Relaxed surfaces of NaTa3N5 (Cmcm)

Miller indices refer to the conventional cell with roughly a = 4.0 Å, b = 10.2 Å, c = 10.3 Å. A slab's termination, or an adsorbate's site, needn't be the most stable one. Unless it was free, the lattice is the bulk crystal's, which may come from another functional.

A (100) slab (50 N, 10 Na and 30 Ta atoms), relaxed in r2SCAN:
90
Lattice="10.2001 0 0 0 10.3655 0 0 0 22.9056" pbc="T T F"
Na 10.054 2.591 7.027
Na 0.146 7.774 7.027
N 1.985 0.844 7.411
N 4.662 1.229 7.365
N 4.662 3.954 7.365
N 1.985 4.339 7.411
N 8.215 6.026 7.411
N 5.538 6.412 7.365
N 5.538 9.137 7.365
N 8.215 9.522 7.411
N 7.435 2.591 7.452
N 2.765 7.774 7.452
Ta 6.538 0.586 7.557
Ta 3.057 2.591 7.576
Ta 6.538 4.597 7.557
Ta 3.662 5.768 7.557
Ta 7.143 7.774 7.576
Ta 3.662 9.78 7.557
Ta 1.392 0.544 9.368
N 6.862 0.731 9.431
N 9.717 1.275 9.353
N 2.732 2.591 9.439
Ta 8.122 2.591 9.385
N 9.717 3.908 9.353
N 6.862 4.452 9.431
Ta 1.392 4.639 9.368
Ta 8.808 5.727 9.368
N 3.338 5.914 9.431
N 0.483 6.458 9.353
Ta 2.078 7.774 9.385
N 7.468 7.774 9.439
N 0.483 9.09 9.353
N 3.338 9.634 9.431
Ta 8.808 9.822 9.368
Na 5.171 2.591 9.492
Na 5.029 7.774 9.492
Ta 6.555 0.484 11.453
N 1.848 0.827 11.453
N 4.635 1.239 11.453
Ta 3.006 2.591 11.453
N 7.595 2.591 11.453
Na 10.175 2.591 11.453
N 4.635 3.943 11.453
N 1.848 4.356 11.453
Ta 6.555 4.698 11.453
Ta 3.646 5.667 11.453
N 8.352 6.009 11.453
N 5.565 6.422 11.453
Na 0.025 7.774 11.453
N 2.605 7.774 11.453
Ta 7.194 7.774 11.453
N 5.565 9.126 11.453
N 8.352 9.539 11.453
Ta 3.646 9.881 11.453
Na 5.171 2.591 13.413
Na 5.029 7.774 13.413
Ta 1.392 0.544 13.538
N 6.862 0.731 13.475
N 2.732 2.591 13.467
Ta 8.122 2.591 13.521
N 6.862 4.452 13.475
Ta 1.392 4.639 13.538
Ta 8.808 5.727 13.538
N 3.338 5.914 13.475
Ta 2.078 7.774 13.521
N 7.468 7.774 13.467
N 3.338 9.634 13.475
Ta 8.808 9.822 13.538
N 9.717 1.275 13.552
N 9.717 3.908 13.552
N 0.483 6.458 13.552
N 0.483 9.09 13.552
Ta 6.538 0.586 15.348
Ta 3.057 2.591 15.33
Ta 6.538 4.597 15.348
Ta 3.662 5.768 15.348
Ta 7.143 7.774 15.33
Ta 3.662 9.78 15.348
N 1.985 0.844 15.494
N 4.662 1.229 15.541
N 7.435 2.591 15.453
N 4.662 3.954 15.541
N 1.985 4.339 15.494
N 8.215 6.026 15.494
N 5.538 6.412 15.541
N 2.765 7.774 15.453
N 5.538 9.137 15.541
N 8.215 9.522 15.494
Na 10.054 2.591 15.879
Na 0.146 7.774 15.879

A (100) slab with O added as an adsorbate (50 N, 10 Na, 1 O and 30 Ta atoms), relaxed in r2SCAN with the first 54 atoms held:
91
Lattice="10.2001 0 0 0 10.3655 0 0 0 22.9056" pbc="T T F"
Na 10.054 2.591 5.777
Na 0.146 7.774 5.777
N 4.662 1.229 6.115
N 4.662 3.954 6.115
N 5.538 6.412 6.115
N 5.538 9.137 6.115
N 1.985 0.844 6.161
N 7.435 2.591 6.202
N 1.985 4.339 6.161
N 8.215 6.026 6.161
N 2.765 7.774 6.202
N 8.215 9.522 6.161
Ta 6.538 0.586 6.307
Ta 3.057 2.591 6.326
Ta 6.538 4.597 6.307
Ta 3.662 5.768 6.307
Ta 7.143 7.774 6.326
Ta 3.662 9.78 6.307
Ta 1.392 0.544 8.118
N 9.717 1.275 8.103
Ta 8.122 2.591 8.135
N 9.717 3.908 8.103
Ta 1.392 4.639 8.118
Ta 8.808 5.727 8.118
N 0.483 6.458 8.103
Ta 2.078 7.774 8.135
N 0.483 9.09 8.103
Ta 8.808 9.822 8.118
N 6.862 0.731 8.181
N 2.732 2.591 8.189
Na 5.171 2.591 8.242
N 6.862 4.452 8.181
N 3.338 5.914 8.181
Na 5.029 7.774 8.242
N 7.468 7.774 8.189
N 3.338 9.634 8.181
Ta 6.555 0.484 10.203
N 1.848 0.827 10.203
N 4.635 1.239 10.203
Ta 3.006 2.591 10.203
N 7.595 2.591 10.203
Na 10.175 2.591 10.203
N 4.635 3.943 10.203
N 1.848 4.356 10.203
Ta 6.555 4.698 10.203
Ta 3.646 5.667 10.203
N 8.352 6.009 10.203
N 5.565 6.422 10.203
Na 0.025 7.774 10.203
N 2.605 7.774 10.203
Ta 7.194 7.774 10.203
N 5.565 9.126 10.203
N 8.352 9.539 10.203
Ta 3.646 9.881 10.203
N 6.921 0.754 12.188
N 9.728 1.228 12.208
N 2.651 2.579 12.239
Na 5.175 2.679 12.207
N 7.031 4.414 12.216
N 3.321 5.937 12.224
N 0.509 6.414 12.201
Na 5.039 7.75 12.164
N 7.518 7.791 12.215
N 3.303 9.612 12.205
Ta 1.412 0.597 12.272
Ta 8.137 2.658 12.323
N 9.735 3.934 12.347
Ta 1.397 4.623 12.303
Ta 8.755 5.742 12.313
Ta 2.036 7.763 12.306
N 0.494 9.132 12.325
Ta 8.803 9.826 12.256
Ta 6.571 0.629 14.061
Ta 3.006 2.585 14.11
Ta 3.657 5.79 14.106
Ta 7.184 7.795 14.083
Ta 3.715 9.787 14.069
N 4.66 1.244 14.191
N 7.446 2.483 14.15
N 1.974 4.374 14.248
N 8.288 6.105 14.182
N 2.759 7.795 14.19
N 8.221 9.562 14.233
N 2.004 0.782 14.261
N 4.591 3.954 14.327
N 5.533 6.438 14.276
N 5.559 9.135 14.281
Ta 6.474 4.61 14.452
Na 0.403 9.262 14.906
Na 9.401 4.205 15.333
O 7.087 4.468 16.109

A (100) slab (50 N, 10 Na and 30 Ta atoms), relaxed in r2SCAN with the first 54 atoms held:
90
Lattice="10.2001 0 0 0 10.3655 0 0 0 22.9056" pbc="T T F"
Na 10.054 2.591 5.777
Na 0.146 7.774 5.777
N 4.662 1.229 6.115
N 4.662 3.954 6.115
N 5.538 6.412 6.115
N 5.538 9.137 6.115
N 1.985 0.844 6.161
N 7.435 2.591 6.202
N 1.985 4.339 6.161
N 8.215 6.026 6.161
N 2.765 7.774 6.202
N 8.215 9.522 6.161
Ta 6.538 0.586 6.307
Ta 3.057 2.591 6.326
Ta 6.538 4.597 6.307
Ta 3.662 5.768 6.307
Ta 7.143 7.774 6.326
Ta 3.662 9.78 6.307
Ta 1.392 0.544 8.118
N 9.717 1.275 8.103
Ta 8.122 2.591 8.135
N 9.717 3.908 8.103
Ta 1.392 4.639 8.118
Ta 8.808 5.727 8.118
N 0.483 6.458 8.103
Ta 2.078 7.774 8.135
N 0.483 9.09 8.103
Ta 8.808 9.822 8.118
N 6.862 0.731 8.181
N 2.732 2.591 8.189
Na 5.171 2.591 8.242
N 6.862 4.452 8.181
N 3.338 5.914 8.181
Na 5.029 7.774 8.242
N 7.468 7.774 8.189
N 3.338 9.634 8.181
Ta 6.555 0.484 10.203
N 1.848 0.827 10.203
N 4.635 1.239 10.203
Ta 3.006 2.591 10.203
N 7.595 2.591 10.203
Na 10.175 2.591 10.203
N 4.635 3.943 10.203
N 1.848 4.356 10.203
Ta 6.555 4.698 10.203
Ta 3.646 5.667 10.203
N 8.352 6.009 10.203
N 5.565 6.422 10.203
Na 0.025 7.774 10.203
N 2.605 7.774 10.203
Ta 7.194 7.774 10.203
N 5.565 9.126 10.203
N 8.352 9.539 10.203
Ta 3.646 9.881 10.203
N 6.871 0.742 12.231
N 9.717 1.263 12.242
N 2.707 2.573 12.23
Na 5.158 2.577 12.172
N 6.85 4.445 12.21
N 3.343 5.924 12.234
N 0.476 6.467 12.247
Na 5.043 7.758 12.172
N 7.495 7.762 12.229
N 3.334 9.627 12.207
Ta 1.391 0.571 12.271
Ta 8.144 2.604 12.292
N 9.722 3.918 12.319
Ta 1.404 4.661 12.271
Ta 8.809 5.737 12.269
Ta 2.056 7.761 12.288
N 0.485 9.122 12.316
Ta 8.794 9.828 12.274
Ta 6.543 0.59 14.106
Ta 3.008 2.574 14.096
Ta 6.502 4.583 14.078
Ta 3.66 5.772 14.11
Ta 7.192 7.752 14.096
Ta 3.694 9.763 14.072
N 1.997 0.773 14.249
N 7.428 2.634 14.209
N 8.207 5.952 14.248
N 2.773 7.816 14.209
N 4.663 1.235 14.298
N 4.619 3.951 14.278
N 1.962 4.349 14.256
N 5.539 6.419 14.308
N 5.58 9.135 14.266
N 8.236 9.527 14.256
Na 9.776 3.995 14.875
Na 0.429 9.166 14.869
